Relaxed structures from a DFT study of a regular O atom near the interface of amorphous SiO2 on amorphous InGaZnO4 (model 2)

They can include metastable forms and reference structures, such as a clean host or a free molecule. Learned potentials proposed many of the starting structures, and made any amorphous part.

A reaction's end (Ga20HIn20O150Si35Zn20, charge +1), relaxed in r2SCAN:
246
Lattice="11 0 0 0 11 0 0 0 26.7144" pbc="T T T"
In 10.973 9.046 0.046
In 8.398 5.783 0.074
O 3.533 9.037 0.144
Zn 9.028 1.188 0.242
O 6.997 1.468 0.192
Zn 10.765 3.525 0.578
O 7.25 3.96 0.552
O 6.71 6.903 0.741
O 6.788 9.48 0.883
Zn 5.889 0.162 0.951
O 9.722 10.567 1.002
Ga 2.547 10.504 1.067
Zn 2.66 7.54 1.198
O 9.716 7.843 1.294
Zn 2.413 2.532 1.69
O 3.941 6.215 1.674
O 4.214 0.073 1.762
O 9.594 2.451 1.842
O 1.438 9.162 1.776
O 1.072 4.07 1.974
O 1.62 0.847 2.119
O 9.093 5.35 2.096
Zn 10.698 6.591 2.322
In 8.464 9.256 2.264
Zn 10.579 0.702 2.433
In 7.892 3.451 2.591
In 5.703 6.654 2.57
O 1.467 6.815 2.948
O 3.516 3.289 3.02
In 2.825 5.218 3.16
O 6.626 2.022 3.401
O 7.437 7.658 3.446
Ga 4.551 10.278 3.427
O 6.754 5.084 3.64
Ga 1.653 8.587 3.582
O 8.964 10.796 3.592
In 0.017 3.58 3.679
O 3.553 8.743 3.652
O 6.355 10.218 3.699
Ga 8.485 6.015 3.821
Zn 4.843 2.404 4.065
Zn 1.95 0.843 4.168
O 0.211 1.654 4.261
O 9.172 4.113 4.411
O 4.432 6.254 4.406
O 10.02 6.837 4.447
O 3.851 0.629 4.474
Ga 7.36 0.657 4.455
O 0.969 10.034 4.544
Zn 6.768 8.688 5.048
O 1.518 4.619 5.065
Zn 10.131 0.202 5.156
Ga 5.738 5.168 5.332
Ga 3.707 7.709 5.432
O 1.795 7.777 5.526
O 4.565 3.677 5.645
O 8.631 1.355 5.669
H 10.095 8.261 5.75
O 4.971 9.027 5.947
In 0.294 6.218 6.036
O 6.652 6.745 6.148
O 6.126 1.02 6.192
Ga 2.756 3.634 6.154
O 8.008 9.659 6.153
O 2.433 1.807 6.364
In 9.051 3.249 6.413
O 7.067 4.243 6.385
Ga 1.127 9.499 6.355
In 4.254 0.116 6.511
O 10.465 8.35 6.666
O 0.03 10.951 6.917
O 3.964 6.683 7.026
O 9.59 5.287 7.114
Zn 6.116 2.736 7.221
Zn 7.772 0.44 7.31
Ga 7.759 5.786 7.326
O 2.664 9.86 7.286
Ga 0.918 1.471 7.439
O 10.903 3.002 7.43
Zn 5.554 7.768 7.471
Ga 8.811 8.873 7.555
O 2.662 4.186 7.916
O 8.015 2.292 8.132
O 1.022 6.289 8.181
Ga 2.973 6.002 8.38
O 8.257 7.36 8.383
O 4.449 0.595 8.586
Zn 0.014 4.538 8.632
O 8.335 10.143 8.816
Zn 3.313 2.564 8.876
O 5.345 3.092 8.947
O 1.686 1.432 9.114
O 7.204 5.221 9.066
O 5.431 8.709 9.062
In 3.572 9.718 9.177
Ga 0.773 7.714 9.52
O 2.642 7.721 9.636
Ga 8.609 2.685 9.808
O 4.171 5.744 9.82
Ga 5.655 4.641 9.91
Ga 8.704 6.137 9.859
O 0.499 9.522 9.981
Zn 9.803 10.543 10.047
O 9.967 1.481 10.142
O 9.513 4.37 10.147
O 10.327 7.025 10.33
In 5.298 1.359 10.395
In 6.986 8.922 10.384
Ga 0.684 2.004 10.524
O 3.708 2.64 10.845
O 1.057 3.819 10.843
O 7.346 2.147 11.086
O 3.472 10.565 11.064
Ga 3.746 7.058 11.188
O 7.88 7.097 11.21
O 6.07 10.636 11.318
O 8.712 9.719 11.55
Ga 2.756 3.9 11.678
O 5.918 4.734 11.739
In 1.557 10.119 11.736
Zn 10.599 4.672 11.939
O 5.33 7.88 11.891
O 0.895 1.096 12.096
O 3.01 5.667 12.266
In 9.636 7.934 12.327
O 2.708 8.249 12.31
In 7.597 0.388 12.476
Zn 6.936 3.384 12.666
In 6.693 6.384 12.808
In 4.372 9.656 12.793
O 10.793 6.296 12.896
Zn 1.485 7.023 13.215
O 0.295 9.088 13.272
O 2.603 3.391 13.439
O 6.183 1.852 13.496
O 8.096 4.731 13.519
O 10.354 3.466 13.618
O 8.997 0.732 13.841
O 2.439 10.497 13.799
In 0.953 2.088 13.902
O 8.152 7.565 13.868
O 5.641 10.485 14.18
In 3.469 5.045 14.301
O 5.279 6.208 14.423
Si 1.133 9.854 14.478
Si 9.185 4.105 14.583
Si 5.623 0.998 14.769
O 0.169 0.067 15.002
O 2.175 6.476 15.106
Si 9.524 10.994 15.147
O 4.157 1.51 15.242
O 8.953 9.507 15.325
O 8.307 3.037 15.433
Si 8.157 8.116 15.392
O 4.019 8.233 15.604
O 1.646 2.462 15.743
O 9.849 5.041 15.749
Si 5.291 7.231 15.72
O 1.42 8.887 15.728
O 6.59 8.147 15.825
O 6.609 1.161 16.057
Si 2.518 7.758 16.062
Si 3.17 2.39 16.154
O 3.893 3.96 16.168
O 9.197 0.799 16.497
Si 7.995 1.873 16.505
O 8.875 7.26 16.535
O 5.072 6.216 16.963
Si 9.402 5.847 17.091
Si 4.649 4.735 17.445
O 2.548 7.535 17.643
O 3.174 1.93 17.687
O 5.923 3.893 17.879
O 8.234 5.08 17.905
O 7.988 2.436 18.014
O 10.568 6.165 18.165
O 0.748 0.771 18.414
Si 7.409 3.844 18.531
O 3.62 4.82 18.656
Si 2.015 1.763 18.798
Si 2.575 7.918 19.218
O 1.391 3.181 19.257
O 9.863 9.768 19.26
O 2.994 9.452 19.488
Si 10.85 0.045 19.569
Si 10.852 6.543 19.725
O 1.128 7.526 19.794
O 2.882 1.082 19.989
O 3.649 7.031 20.018
O 7.385 3.881 20.139
Si 3.786 5.438 20.157
O 9.918 1.129 20.355
O 9.679 7.418 20.44
O 0.114 5.14 20.512
Si 2.549 10.605 20.548
Si 9.28 8.982 20.605
O 0.951 10.502 20.641
Si 1.248 3.984 20.658
O 5.246 5.21 20.729
O 2.641 4.73 21.039
O 7.687 9.044 20.96
Si 6.496 4.446 21.374
Si 9.382 0.584 21.796
O 0.972 2.857 21.785
O 9.807 9.971 21.841
O 7.76 0.535 21.896
O 3.174 10.498 22.006
Si 7.226 10.009 22.213
O 5.899 3.236 22.261
O 7.325 5.492 22.251
O 5.633 9.879 22.302
O 10.026 1.509 22.951
Si 4.399 10.616 23.026
Si 0.448 2.259 23.179
O 4.888 1.103 23.407
O 9.601 4.973 23.395
O 8.825 7.398 23.37
Si 8.25 5.88 23.514
Si 5.326 2.631 23.622
O 7.814 9.719 23.708
O 1.377 1.216 24.025
O 3.972 3.375 24.183
O 0.461 3.474 24.234
O 0.925 6.007 24.263
Si 8.86 8.669 24.373
O 3.899 9.92 24.387
Si 10.765 4.893 24.484
O 6.47 2.82 24.772
O 3.199 7.351 24.797
O 10.29 9.199 24.832
O 7.544 5.632 24.919
Si 2.038 6.374 25.377
O 5.579 8.293 25.441
Si 4.001 8.65 25.363
Si 1.208 1.267 25.647
Si 3.468 3.532 25.707
O 8.163 8.171 25.787
O 2.739 4.959 25.904
O 10.228 4.916 26.041
O 10.794 1.834 26.211
O 2.394 2.357 26.245
O 1.525 10.8 26.245
Si 6.371 2.92 26.388
Si 6.736 8.241 26.534
O 1.281 7.142 26.586
O 4.761 3.196 26.68

A reaction's end (Ga20HIn20O150Si35Zn20, charge +1), relaxed in r2SCAN:
246
Lattice="11 0 0 0 11 0 0 0 26.7144" pbc="T T T"
In 8.326 5.69 0.026
O 1.305 6.992 0.041
In 0.001 9.101 0.079
Zn 8.976 1.132 0.231
O 6.97 1.384 0.168
O 3.558 9.094 0.168
O 7.227 3.894 0.545
Zn 10.679 3.433 0.569
O 6.702 6.862 0.702
O 6.845 9.44 0.912
Zn 5.889 0.087 0.985
O 9.75 10.569 1.021
Ga 2.555 10.554 1.128
Zn 2.745 7.637 1.278
O 9.847 7.837 1.319
Zn 2.329 2.616 1.686
Zn 0.011 6.315 1.671
O 3.972 6.261 1.71
O 4.239 0.053 1.832
O 9.506 2.39 1.773
O 1.48 9.177 1.812
O 0.954 4.161 1.918
O 9.137 5.351 2.031
O 1.632 0.894 2.142
In 8.562 9.221 2.273
Zn 10.569 0.764 2.443
In 7.929 3.473 2.617
In 5.766 6.648 2.569
O 3.427 3.35 3.03
O 1.397 6.789 2.975
In 2.871 5.322 3.252
O 6.621 2.057 3.419
O 7.492 7.662 3.393
Ga 4.556 10.254 3.499
O 6.83 5.107 3.623
Ga 1.563 8.547 3.639
O 8.934 10.833 3.572
Ga 8.64 6.072 3.744
O 3.502 8.754 3.722
In 0.149 3.664 3.776
O 6.365 10.204 3.797
Zn 4.801 2.422 3.993
O 0.19 1.688 4.218
Zn 1.944 0.85 4.257
O 9.252 4.159 4.392
O 4.484 6.288 4.42
O 3.883 0.646 4.506
Ga 7.364 0.697 4.451
O 0.922 10.027 4.597
O 9.87 6.989 4.747
Zn 10.158 0.16 5.116
O 1.565 4.682 5.099
Zn 6.805 8.621 5.055
Ga 5.792 5.16 5.299
H 9.149 8.27 5.337
Ga 3.71 7.744 5.462
O 1.779 7.783 5.54
O 4.605 3.667 5.592
O 8.663 1.326 5.698
O 8.632 9.008 5.828
O 5.054 9.027 5.961
Ga 2.795 3.634 6.133
In 0.249 6.341 6.187
O 6.63 6.742 6.15
O 6.221 0.974 6.265
O 2.376 1.82 6.268
In 9.084 3.297 6.4
O 7.093 4.242 6.362
In 4.332 0.097 6.528
Ga 1.112 9.49 6.453
O 0.013 10.984 6.9
O 3.944 6.714 7.033
Zn 6.125 2.772 7.239
O 9.564 5.312 7.211
O 2.721 9.884 7.238
Ga 7.749 5.814 7.326
Zn 7.884 0.603 7.402
Ga 0.908 1.497 7.407
O 10.923 3.041 7.411
Zn 5.553 7.738 7.511
O 10.929 8.331 7.485
Ga 9.111 8.8 7.609
O 2.837 4.123 7.89
O 8.051 2.415 8.143
O 1.079 6.086 8.224
Ga 2.975 5.957 8.369
O 8.188 7.428 8.392
O 4.41 0.638 8.59
O 8.425 10.199 8.573
Zn 0.026 4.487 8.732
Zn 3.334 2.509 8.864
O 5.4 3.076 8.992
O 5.41 8.782 9.033
O 1.665 1.426 9.085
O 7.175 5.261 9.059
In 3.518 9.738 9.175
Ga 0.671 7.822 9.258
O 2.572 7.773 9.57
Ga 8.593 2.736 9.848
O 4.178 5.784 9.805
Ga 8.708 6.168 9.821
Ga 5.647 4.652 9.921
O 0.466 9.586 10.037
Zn 9.786 10.571 9.971
O 9.939 1.505 10.134
O 9.478 4.396 10.194
O 10.316 7.078 10.239
In 5.264 1.356 10.432
In 6.898 8.851 10.422
Ga 0.672 1.983 10.507
O 3.68 2.655 10.835
O 1.022 3.814 10.797
O 7.338 2.148 11.1
Ga 3.683 7.09 11.136
O 3.463 10.598 11.064
O 7.872 7.074 11.206
O 6.053 10.631 11.323
O 8.665 9.715 11.431
Ga 2.715 3.918 11.647
In 1.539 10.123 11.735
O 5.898 4.73 11.752
Zn 10.572 4.669 11.937
O 5.311 7.88 11.851
O 0.885 1.11 12.092
O 2.974 5.685 12.225
In 9.649 7.949 12.234
O 2.705 8.267 12.299
In 7.611 0.386 12.431
Zn 6.909 3.38 12.686
In 6.691 6.381 12.805
In 4.353 9.66 12.783
O 10.772 6.306 12.853
Zn 1.459 7.039 13.179
O 0.278 9.08 13.279
O 2.567 3.417 13.412
O 6.176 1.82 13.481
O 8.069 4.73 13.542
O 10.327 3.455 13.604
O 8.986 0.681 13.825
O 8.157 7.597 13.821
O 2.421 10.5 13.793
In 0.941 2.092 13.894
O 5.595 10.463 14.196
In 3.451 5.064 14.261
O 5.261 6.219 14.403
Si 1.119 9.854 14.475
Si 9.168 4.087 14.583
Si 5.604 0.981 14.759
O 0.162 0.071 15
O 2.16 6.491 15.073
Si 9.519 10.971 15.143
O 4.147 1.533 15.221
O 8.287 3.012 15.42
Si 8.161 8.101 15.36
O 8.976 9.48 15.354
O 4.011 8.236 15.6
O 1.635 2.476 15.732
Si 5.286 7.238 15.704
O 1.416 8.899 15.734
O 9.855 4.996 15.757
O 6.591 8.144 15.791
O 6.589 1.138 16.049
Si 2.509 7.758 16.043
Si 3.16 2.408 16.136
O 3.874 3.981 16.148
O 9.183 0.783 16.486
Si 7.976 1.848 16.492
O 8.849 7.21 16.497
O 5.078 6.223 16.95
Si 9.399 5.821 17.083
Si 4.65 4.74 17.421
O 2.538 7.505 17.622
O 3.173 1.944 17.669
O 5.924 3.887 17.832
O 8.246 5.052 17.917
O 7.971 2.408 18.002
O 10.561 6.169 18.154
O 0.752 0.776 18.411
Si 7.397 3.818 18.51
O 3.643 4.814 18.654
Si 2.025 1.764 18.787
Si 2.577 7.908 19.19
O 1.402 3.177 19.262
O 9.875 9.768 19.264
O 2.988 9.447 19.443
Si 10.861 0.047 19.569
Si 10.857 6.538 19.713
O 1.137 7.515 19.784
O 2.901 1.074 19.968
O 3.66 7.035 19.996
O 7.347 3.835 20.118
Si 3.798 5.444 20.149
O 9.927 1.128 20.361
O 9.694 7.416 20.441
O 0.117 5.135 20.504
Si 2.566 10.595 20.518
Si 9.301 8.98 20.609
O 0.969 10.507 20.637
Si 1.258 3.987 20.657
O 5.25 5.223 20.749
O 2.648 4.742 21.031
O 7.71 9.035 20.979
Si 6.497 4.43 21.361
Si 9.397 0.581 21.802
O 0.99 2.868 21.797
O 9.831 9.97 21.845
O 7.775 0.522 21.919
O 3.216 10.461 21.963
O 7.386 5.461 22.2
Si 7.257 9.991 22.24
O 5.896 3.236 22.27
O 5.668 9.834 22.346
O 10.039 1.514 22.953
Si 4.411 10.579 23.015
Si 0.465 2.256 23.184
O 4.893 1.071 23.388
O 9.647 4.971 23.401
O 8.849 7.381 23.364
Si 8.279 5.859 23.479
Si 5.327 2.599 23.617
O 7.866 9.706 23.73
O 1.384 1.194 24.024
O 3.966 3.324 24.191
O 0.489 3.464 24.253
O 0.954 5.998 24.359
Si 8.899 8.637 24.384
O 3.869 9.883 24.363
Si 10.79 4.88 24.509
O 6.466 2.778 24.773
O 7.529 5.591 24.858
O 3.191 7.338 24.927
O 10.335 9.149 24.851
Si 4.011 8.664 25.396
Si 2.071 6.31 25.486
O 5.596 8.333 25.458
Si 1.194 1.235 25.644
Si 3.474 3.462 25.717
O 8.189 8.126 25.788
O 2.788 4.901 25.952
O 10.221 4.898 26.06
O 10.762 1.779 26.177
O 2.366 2.326 26.254
O 1.53 10.783 26.273
Si 6.358 2.841 26.389
Si 6.766 8.227 26.538
O 4.752 3.099 26.692

A reaction's end (Ga20HIn20O150Si35Zn20, charge +1), relaxed in r2SCAN:
246
Lattice="11 0 0 0 11 0 0 0 26.7144" pbc="T T T"
In 10.992 8.995 0.026
In 8.403 5.768 0.057
O 3.514 9.008 0.144
Zn 9.047 1.122 0.239
O 7.013 1.421 0.178
Zn 10.773 3.477 0.537
O 7.256 3.92 0.516
O 6.708 6.878 0.732
O 6.792 9.451 0.895
Zn 5.899 0.143 0.982
O 9.749 10.499 0.988
Ga 2.55 10.455 1.104
Zn 2.654 7.519 1.22
O 9.719 7.761 1.233
Zn 2.429 2.456 1.678
O 3.945 6.207 1.666
O 9.615 2.398 1.839
O 1.436 9.107 1.817
O 4.237 10.986 1.803
O 1.083 3.998 1.938
O 9.084 5.286 2.05
O 1.64 0.787 2.16
In 8.482 9.172 2.238
Zn 10.717 6.519 2.263
Zn 10.586 0.6 2.452
In 7.884 3.406 2.538
In 5.703 6.632 2.572
O 3.611 3.265 2.89
O 1.461 6.747 2.981
In 2.84 5.149 3.118
O 6.631 1.965 3.358
O 7.444 7.613 3.433
Ga 4.573 10.215 3.481
O 8.949 10.74 3.534
In 10.992 3.402 3.587
O 6.754 5.033 3.614
Ga 1.618 8.523 3.638
O 3.524 8.711 3.719
Ga 8.473 5.961 3.76
O 6.375 10.151 3.772
Zn 4.837 2.349 4.013
Zn 1.924 0.748 4.266
O 0.16 1.513 4.268
O 10.012 6.798 4.315
Ga 7.386 0.622 4.404
O 9.189 4.053 4.357
O 4.43 6.208 4.401
O 3.862 0.59 4.491
O 0.931 9.933 4.649
O 1.554 4.475 4.952
Zn 6.932 8.651 5.13
Zn 10.072 10.963 5.181
Ga 5.737 5.115 5.308
Ga 3.732 7.685 5.433
O 8.636 1.269 5.647
O 4.574 3.607 5.581
O 1.765 7.689 5.557
In 0.298 6.058 5.724
O 5.045 9 5.949
Ga 2.779 3.564 6.125
O 6.651 6.715 6.123
O 8.403 9.51 6.116
O 6.178 0.945 6.256
O 2.401 1.75 6.329
In 9.017 3.193 6.334
O 7.051 4.204 6.38
In 4.296 0.078 6.522
Ga 1.126 9.393 6.498
O 9.574 5.274 6.991
O 3.98 6.697 7.029
O 0.011 10.896 6.951
Zn 7.846 0.371 7.306
Zn 6.141 2.684 7.261
O 10.881 2.965 7.319
Ga 7.766 5.774 7.291
O 2.72 9.848 7.288
Ga 0.889 1.434 7.415
Zn 5.581 7.758 7.479
Ga 9.123 8.837 7.635
O 10.976 8.339 7.688
O 2.8 4.153 7.868
O 1.026 5.949 7.87
H 0.54 6.811 7.903
O 8.04 2.281 8.125
Ga 2.962 5.987 8.338
O 8.285 7.36 8.323
Zn 10.828 4.463 8.524
O 4.419 0.64 8.601
O 8.369 10.116 8.816
Zn 3.31 2.549 8.875
O 5.374 3.116 8.979
O 1.638 1.491 9.104
O 7.193 5.266 9.053
O 5.415 8.717 9.069
In 3.573 9.739 9.197
O 2.451 7.737 9.503
Ga 0.629 8.184 9.522
Ga 8.55 2.771 9.807
O 4.138 5.82 9.801
Ga 8.713 6.236 9.826
Ga 5.635 4.701 9.892
O 9.505 4.46 10.093
Zn 9.695 10.723 10.133
O 9.935 1.626 10.208
O 0.435 9.848 10.221
O 10.357 7.148 10.281
In 7 8.987 10.35
In 5.274 1.404 10.418
Ga 0.681 2.073 10.539
O 3.682 2.688 10.852
O 1.057 3.878 10.867
O 7.317 2.208 11.101
O 3.495 10.632 11.073
Ga 3.692 7.097 11.16
O 7.883 7.167 11.192
O 6.074 10.678 11.311
O 8.672 9.787 11.593
Ga 2.745 3.949 11.701
O 5.887 4.809 11.722
Zn 10.62 4.765 11.899
O 5.301 7.909 11.875
In 1.6 10.277 11.864
O 0.922 1.233 12.15
O 2.689 8.32 12.231
O 2.991 5.726 12.268
In 9.633 8.014 12.325
In 7.553 0.442 12.526
Zn 6.891 3.453 12.655
In 6.679 6.453 12.792
In 4.407 9.676 12.771
O 10.77 6.369 12.876
Zn 1.455 7.133 13.203
O 0.327 9.099 13.365
O 6.153 1.92 13.504
O 2.602 3.469 13.474
O 8.038 4.803 13.523
O 10.31 3.563 13.596
O 9.012 0.791 13.833
In 0.904 2.227 13.938
O 8.139 7.628 13.865
O 2.471 10.503 13.865
O 5.649 10.549 14.166
In 3.455 5.139 14.307
O 5.268 6.285 14.428
Si 9.14 4.178 14.569
Si 1.145 9.9 14.557
Si 5.597 1.059 14.774
O 0.173 0.13 15.02
Si 9.527 0.051 15.144
O 2.158 6.581 15.089
O 4.129 1.563 15.241
O 8.947 9.568 15.32
O 8.28 3.087 15.409
Si 8.158 8.173 15.392
O 9.812 5.094 15.743
Si 5.294 7.285 15.743
O 4.023 8.29 15.655
O 1.619 2.537 15.776
O 6.595 8.2 15.843
O 1.438 8.981 15.841
O 6.589 1.217 16.057
Si 2.519 7.816 16.101
Si 3.151 2.451 16.159
O 3.874 4.019 16.173
O 9.184 0.857 16.489
Si 7.981 1.929 16.491
O 8.89 7.325 16.535
O 5.083 6.254 16.974
Si 9.382 5.898 17.09
Si 4.639 4.778 17.453
O 3.168 1.961 17.682
O 2.554 7.51 17.668
O 5.905 3.921 17.879
O 8.195 5.147 17.896
O 7.993 2.498 17.996
O 10.556 6.173 18.166
O 0.745 0.777 18.408
Si 7.395 3.893 18.522
O 3.612 4.854 18.667
Si 2.012 1.77 18.793
Si 2.567 7.914 19.239
O 9.867 9.763 19.25
O 1.384 3.183 19.259
O 2.978 9.452 19.484
Si 10.844 0.048 19.562
Si 10.843 6.538 19.729
O 1.117 7.521 19.808
O 2.885 1.082 19.975
O 7.379 3.906 20.128
O 3.635 7.04 20.061
Si 3.773 5.445 20.179
O 9.899 1.125 20.345
O 9.666 7.413 20.436
O 0.101 5.132 20.513
Si 2.543 10.611 20.542
Si 9.274 8.979 20.592
O 0.945 10.519 20.642
Si 1.236 3.976 20.663
O 5.231 5.208 20.751
O 7.679 9.04 20.942
O 2.627 4.725 21.049
Si 6.488 4.44 21.375
Si 9.368 0.576 21.785
O 0.965 2.84 21.783
O 9.799 9.965 21.829
O 7.745 0.525 21.887
O 3.171 10.493 21.997
O 5.902 3.211 22.244
Si 7.217 9.995 22.202
O 7.323 5.477 22.253
O 5.626 9.847 22.299
O 10.017 1.493 22.943
Si 4.393 10.587 23.021
Si 0.445 2.229 23.175
O 4.893 1.071 23.402
O 9.613 4.962 23.382
O 8.825 7.385 23.359
Si 8.259 5.865 23.506
Si 5.333 2.599 23.605
O 7.815 9.707 23.693
O 1.369 1.173 24.015
O 3.979 3.344 24.168
O 0.462 3.441 24.232
O 0.942 5.972 24.265
Si 8.857 8.655 24.362
O 3.877 9.887 24.375
Si 10.774 4.865 24.474
O 6.486 2.779 24.748
O 3.207 7.314 24.806
O 10.291 9.177 24.819
O 7.552 5.614 24.909
Si 2.053 6.329 25.385
O 5.571 8.29 25.445
Si 3.991 8.627 25.365
Si 1.213 1.214 25.64
Si 3.476 3.483 25.695
O 8.151 8.165 25.773
O 2.751 4.912 25.905
O 10.232 4.885 26.027
O 10.796 1.782 26.194
O 2.4 2.305 26.227
O 1.531 10.758 26.265
Si 6.383 2.87 26.363
Si 6.731 8.223 26.533
O 1.29 7.095 26.595
O 4.773 3.133 26.655

A reaction's end (Ga20HIn20O150Si35Zn20, charge +1), relaxed in r2SCAN:
246
Lattice="11 0 0 0 11 0 0 0 26.7144" pbc="T T T"
In 10.985 9.048 0.042
In 8.404 5.761 0.071
O 3.562 9.076 0.133
Zn 9.048 1.181 0.229
O 7.013 1.456 0.169
O 7.261 3.947 0.54
Zn 10.752 3.543 0.611
O 6.719 6.894 0.727
O 6.807 9.469 0.902
Zn 5.925 0.163 0.971
O 9.753 10.565 0.995
Ga 2.584 10.561 1.056
Zn 2.697 7.582 1.176
O 9.776 7.851 1.342
Zn 2.364 2.558 1.716
O 3.93 6.262 1.71
O 1.479 9.2 1.739
O 4.255 0.058 1.79
O 9.582 2.437 1.819
O 1.029 4.11 2.036
O 9.083 5.344 2.097
O 1.655 0.846 2.17
In 8.487 9.242 2.269
Zn 10.574 0.719 2.44
Zn 10.703 6.577 2.406
In 7.898 3.429 2.584
In 5.735 6.626 2.558
O 3.533 3.351 2.95
O 1.469 6.898 3.064
In 2.792 5.253 3.188
O 6.594 2.01 3.37
O 7.456 7.633 3.456
Ga 1.628 8.689 3.507
Ga 4.579 10.298 3.463
O 8.927 10.827 3.544
O 6.749 5.052 3.633
O 3.509 8.796 3.749
In 0.028 3.554 3.771
Ga 8.481 5.978 3.836
O 6.372 10.195 3.753
Zn 4.806 2.414 4.008
O 0.154 1.583 4.248
Zn 1.923 0.843 4.294
Ga 7.345 0.685 4.45
O 9.143 4.069 4.419
O 4.449 6.249 4.394
O 3.858 0.634 4.503
O 10.031 6.751 4.463
O 0.926 9.905 4.674
O 1.495 4.626 5.071
Zn 6.931 8.688 5.11
Zn 10.036 0.069 5.165
Ga 5.732 5.109 5.314
Ga 3.866 7.747 5.359
O 4.531 3.657 5.573
O 8.62 1.358 5.664
O 1.845 7.658 5.826
O 5.085 9.038 5.963
Ga 2.739 3.625 6.124
O 6.586 6.713 6.139
O 8.348 9.569 6.096
O 6.172 0.96 6.242
In 0.122 6.221 6.157
O 2.335 1.806 6.269
In 9.022 3.253 6.445
O 7.013 4.201 6.41
In 4.296 0.084 6.53
Ga 1.03 9.529 6.543
H 2.266 7.396 6.673
O 10.955 0.018 6.929
O 3.892 6.765 7.043
O 9.475 5.298 7.156
Zn 7.86 0.393 7.314
Zn 6.154 2.669 7.301
Ga 7.669 5.781 7.343
O 2.68 9.871 7.26
Ga 0.868 1.526 7.42
O 10.896 3.076 7.431
Zn 5.555 7.755 7.515
O 10.842 8.328 7.472
Ga 9.014 8.825 7.609
O 2.82 4.112 7.889
O 8.038 2.271 8.149
O 1.05 6.075 8.182
Ga 2.969 5.927 8.399
O 8.144 7.396 8.363
O 4.397 0.619 8.592
Zn 0.067 4.462 8.812
O 8.342 10.123 8.796
Zn 3.334 2.494 8.865
O 5.388 3.049 9.02
O 1.653 1.436 9.082
O 7.162 5.222 9.083
O 5.386 8.749 9.065
In 3.51 9.717 9.191
Ga 0.634 7.812 9.252
O 2.544 7.734 9.549
Ga 8.579 2.688 9.841
O 4.171 5.761 9.817
Ga 8.683 6.158 9.822
Ga 5.636 4.623 9.95
O 0.479 9.576 10.04
Zn 9.795 10.565 10.049
O 9.951 1.499 10.159
O 9.46 4.374 10.184
O 10.294 7.057 10.23
In 6.99 8.931 10.336
In 5.242 1.335 10.457
Ga 0.681 1.977 10.524
O 3.655 2.647 10.843
O 1.013 3.823 10.783
O 7.33 2.142 11.116
Ga 3.687 7.085 11.145
O 3.468 10.603 11.069
O 7.858 7.107 11.187
O 6.064 10.619 11.327
O 8.697 9.728 11.537
Ga 2.706 3.922 11.657
O 5.884 4.729 11.773
In 1.544 10.116 11.752
Zn 10.539 4.66 11.94
O 5.293 7.872 11.867
O 0.902 1.11 12.108
O 2.966 5.687 12.232
In 9.636 7.94 12.26
O 2.693 8.27 12.278
In 7.594 0.384 12.474
Zn 6.922 3.386 12.691
O 10.771 6.302 12.841
In 6.674 6.406 12.789
In 4.372 9.646 12.779
Zn 1.453 7.048 13.184
O 0.288 9.064 13.3
O 2.553 3.425 13.422
O 6.161 1.84 13.49
O 8.078 4.741 13.528
O 10.329 3.466 13.614
O 8.986 0.737 13.844
O 8.15 7.58 13.835
O 2.429 10.487 13.803
In 0.932 2.097 13.912
O 5.608 10.479 14.191
In 3.449 5.072 14.27
O 5.26 6.222 14.409
Si 1.122 9.854 14.49
Si 9.166 4.106 14.586
Si 5.601 0.995 14.768
O 0.159 0.076 14.999
O 2.156 6.505 15.077
Si 9.514 10.994 15.146
O 4.14 1.532 15.232
O 8.952 9.506 15.326
O 8.286 3.039 15.435
Si 8.153 8.116 15.363
O 4.009 8.244 15.601
O 1.634 2.484 15.746
Si 5.283 7.244 15.706
O 9.849 5.03 15.751
O 6.585 8.156 15.796
O 1.414 8.911 15.759
O 6.589 1.159 16.055
Si 3.16 2.416 16.147
Si 2.508 7.768 16.054
O 3.878 3.987 16.154
O 9.182 0.799 16.496
Si 7.976 1.869 16.502
O 8.854 7.247 16.509
O 5.078 6.232 16.954
Si 9.397 5.849 17.083
Si 4.648 4.752 17.429
O 2.545 7.516 17.632
O 3.176 1.955 17.68
O 5.921 3.903 17.853
O 8.24 5.077 17.909
O 7.972 2.431 18.012
O 10.56 6.186 18.155
O 0.75 0.792 18.41
Si 7.4 3.845 18.52
O 3.635 4.834 18.655
Si 2.02 1.78 18.792
Si 2.573 7.927 19.199
O 1.399 3.198 19.255
O 9.866 9.786 19.26
O 2.988 9.465 19.454
Si 10.855 0.062 19.565
Si 10.852 6.559 19.715
O 1.127 7.543 19.783
O 2.888 1.093 19.979
O 3.648 7.052 20.01
O 7.366 3.882 20.128
Si 3.794 5.461 20.152
O 9.927 1.145 20.36
O 9.683 7.434 20.438
O 0.119 5.157 20.503
Si 2.556 10.612 20.527
Si 9.291 8.998 20.605
O 0.959 10.515 20.633
Si 1.256 4.004 20.652
O 5.253 5.249 20.737
O 2.649 4.751 21.034
O 7.699 9.061 20.967
Si 6.496 4.462 21.367
Si 9.399 0.599 21.801
O 0.983 2.879 21.783
O 9.82 9.984 21.844
O 7.777 0.551 21.913
O 3.19 10.486 21.98
O 7.351 5.488 22.244
Si 7.244 10.023 22.222
O 5.886 3.258 22.255
O 5.653 9.894 22.308
O 10.047 1.523 22.955
Si 4.405 10.626 23.007
Si 0.467 2.278 23.177
O 4.871 1.122 23.383
O 9.624 4.987 23.404
O 8.832 7.406 23.37
Si 8.266 5.884 23.51
Si 5.32 2.643 23.613
O 7.83 9.726 23.718
O 1.398 1.237 24.026
O 3.973 3.389 24.191
O 0.485 3.49 24.237
O 0.947 6.021 24.279
Si 8.877 8.673 24.375
O 3.908 9.93 24.371
Si 10.787 4.905 24.493
O 6.474 2.816 24.757
O 3.227 7.363 24.81
O 10.313 9.197 24.826
O 7.554 5.636 24.913
Si 2.064 6.387 25.388
O 5.607 8.319 25.438
Si 4.028 8.672 25.355
Si 1.22 1.296 25.647
Si 3.483 3.544 25.719
O 8.194 8.176 25.801
O 2.766 4.978 25.923
O 10.248 4.928 26.05
O 10.806 1.857 26.212
O 1.547 10.834 26.249
O 2.396 2.383 26.262
Si 6.383 2.909 26.374
Si 6.759 8.245 26.536
O 1.308 7.159 26.597
O 4.779 3.191 26.677
